Relaxed surfaces of ThIr3B (Pm-3m)

Miller indices refer to the conventional cell with roughly a = 4.3 Å. A slab's termination, or an adsorbate's site, needn't be the most stable one. Unless it was free, the lattice is the bulk crystal's, which may come from another functional.

A (111) slab (6 B, 18 Ir and 6 Th atoms), relaxed in r2SCAN with the first 10 atoms held:
30
Lattice="6.0708 0 0 3.0354 5.2575 0 0 0 29.2512" pbc="T T F"
Th 0 0 12.767
Ir 3.035 0 12.767
Ir 1.518 2.629 12.767
Ir 4.553 2.629 12.767
B 3.035 1.752 14.006
Ir 1.518 0.876 15.245
Ir 4.553 0.876 15.245
Ir 3.035 3.505 15.245
Th 6.071 3.505 15.245
B 0 0 16.484
Th 6.071 3.505 7.735
Ir 1.661 0.959 7.986
Ir 4.41 0.959 7.986
Ir 3.035 3.34 7.986
B 0 0 8.784
Ir 6.071 1.735 10.274
Th 3.035 1.752 10.331
Ir 4.538 4.39 10.274
Ir 7.604 4.39 10.274
B 6.071 3.505 11.443
Th 3.035 1.752 17.696
Ir 6.071 1.741 17.752
Ir 4.543 4.387 17.752
Ir 7.598 4.387 17.752
B 6.071 3.505 19.054
Ir 3.035 0.095 20.095
Ir 1.6 2.581 20.095
Ir 4.471 2.581 20.095
Th 0 0 20.304
B 3.035 1.752 21.298

A (100) slab (4 B, 12 Ir and 4 Th atoms), relaxed in r2SCAN with the first 10 atoms held:
20
Lattice="4.2927 0 0 0 4.2927 0 0 0 30.6445" pbc="T T F"
Th 0 0 12.103
Ir 2.146 2.146 12.103
Ir 2.146 0 14.249
Ir 0 2.146 14.249
B 2.146 2.146 14.249
Th 0 0 16.395
Ir 2.146 2.146 16.395
Ir 2.146 0 18.542
Ir 0 2.146 18.542
B 2.146 2.146 18.542
Th 0 0 7.742
Ir 2.146 2.146 7.891
B 2.146 2.146 9.876
Ir 2.146 0 10.004
Ir 0 2.146 10.004
Th 0 0 20.75
Ir 2.146 2.146 20.652
Ir 2.146 0 22.683
Ir 0 2.146 22.683
B 2.146 2.146 23.021

A (110) slab (10 B, 30 Ir and 10 Th atoms), relaxed in r2SCAN:
50
Lattice="6.0708 0 0 0 8.5854 0 0 0 30.797" pbc="T T F"
Ir 1.337 6.439 8.124
Ir 4.734 6.439 8.124
B 3.035 2.146 9.189
B 3.035 6.439 9.249
Th 0 0.037 9.263
Th 0 4.255 9.263
Ir 3.035 0.105 9.524
Ir 3.035 4.187 9.524
Ir 1.499 2.146 10.81
Ir 4.572 2.146 10.81
Ir 1.482 6.439 10.854
Ir 4.589 6.439 10.854
Ir 0 0.044 12.347
B 0 2.146 12.335
Ir 0 4.249 12.347
Th 3.035 0.034 12.364
Th 3.035 4.259 12.364
B 0 6.439 12.358
Ir 1.537 6.439 13.837
Ir 4.534 6.439 13.837
Ir 1.478 2.146 13.95
Ir 4.593 2.146 13.95
Th 0 0 15.398
Ir 3.035 0 15.398
B 3.035 2.146 15.403
Th 0 4.293 15.398
Ir 3.035 4.293 15.398
B 3.035 6.439 15.394
Ir 1.478 6.439 16.847
Ir 4.593 6.439 16.847
Ir 1.537 2.146 16.96
Ir 4.534 2.146 16.96
B 0 2.146 18.439
Ir 0 4.336 18.45
Th 3.035 4.327 18.433
Ir 0 8.542 18.45
Th 3.035 8.551 18.433
B 0 6.439 18.462
Ir 1.482 2.146 19.943
Ir 4.589 2.146 19.943
Ir 1.499 6.439 19.987
Ir 4.572 6.439 19.987
Ir 3.035 4.398 21.273
Ir 3.035 8.48 21.273
B 3.035 2.146 21.548
Th 0 4.33 21.534
Th 0 8.548 21.534
B 3.035 6.439 21.608
Ir 1.337 2.146 22.673
Ir 4.734 2.146 22.673

A (221) slab (16 B, 48 Ir and 16 Th atoms), relaxed in r2SCAN:
80
Lattice="6.0708 0 0 0 18.2124 0 0 0 27.0672" pbc="T T F"
Th 3.035 16.769 8.061
Ir 0 16.878 8.393
B 0 0.704 8.481
Ir 1.685 5.133 8.482
Ir 4.385 5.133 8.482
B 3.035 10.371 8.609
Th 3.035 2.744 8.969
Ir 1.374 14.639 9.034
Ir 4.697 14.639 9.034
Th 0 12.095 9.111
Ir 0 2.587 9.323
B 0 4.791 9.586
Ir 3.035 12.131 9.629
Ir 1.629 0.342 9.929
Ir 4.441 0.342 9.929
Ir 1.639 9.728 9.933
Ir 4.432 9.728 9.933
Th 3.035 7.014 10.137
B 3.035 14.129 10.264
Ir 0 6.846 10.408
B 0 8.89 11.008
Ir 3.035 16.15 10.97
Ir 1.569 4.389 11.099
Ir 4.502 4.389 11.099
Th 0 16.107 11.112
B 3.035 18.172 11.532
Ir 1.47 13.515 11.732
Ir 4.601 13.515 11.732
Ir 0 10.989 11.758
Th 0 1.853 12.031
Ir 3.035 1.972 12.02
Th 3.035 11.045 12.34
Ir 1.515 8.379 12.465
Ir 4.556 8.379 12.465
B 3.035 4.131 12.635
B 0 12.551 13.114
Ir 1.599 17.705 13.13
Ir 4.472 17.705 13.13
Th 0 6.038 13.205
Ir 3.035 6.147 13.151
Ir 1.437 3.543 13.937
Ir 4.634 3.543 13.937
Ir 0 15.1 13.916
Th 3.035 15.21 13.862
B 3.035 8.696 13.954
B 0 17.117 14.432
Ir 1.52 12.869 14.602
Ir 4.551 12.869 14.602
Th 0 10.202 14.728
Ir 0 1.063 15.047
Th 3.035 1.183 15.036
Ir 1.565 7.733 15.335
Ir 4.505 7.733 15.335
Ir 3.035 10.259 15.309
B 0 3.076 15.535
Th 3.035 5.141 15.955
Ir 1.466 16.859 15.968
Ir 4.604 16.859 15.968
Ir 0 5.098 16.097
B 3.035 12.358 16.059
Ir 3.035 14.402 16.66
B 0 7.119 16.803
Th 0 14.234 16.93
Ir 1.406 2.693 17.138
Ir 4.665 2.693 17.138
Ir 1.396 11.52 17.135
Ir 4.675 11.52 17.135
Ir 0 9.116 17.438
B 3.035 16.457 17.481
Ir 3.035 0.448 17.744
Ir 1.661 6.609 18.034
Ir 4.41 6.609 18.034
Th 3.035 9.153 17.956
Th 0 0.292 18.098
B 0 10.876 18.458
B 3.035 2.331 18.586
Ir 1.35 16.115 18.586
Ir 4.721 16.115 18.586
Ir 3.035 4.37 18.674
Th 0 4.479 19.007
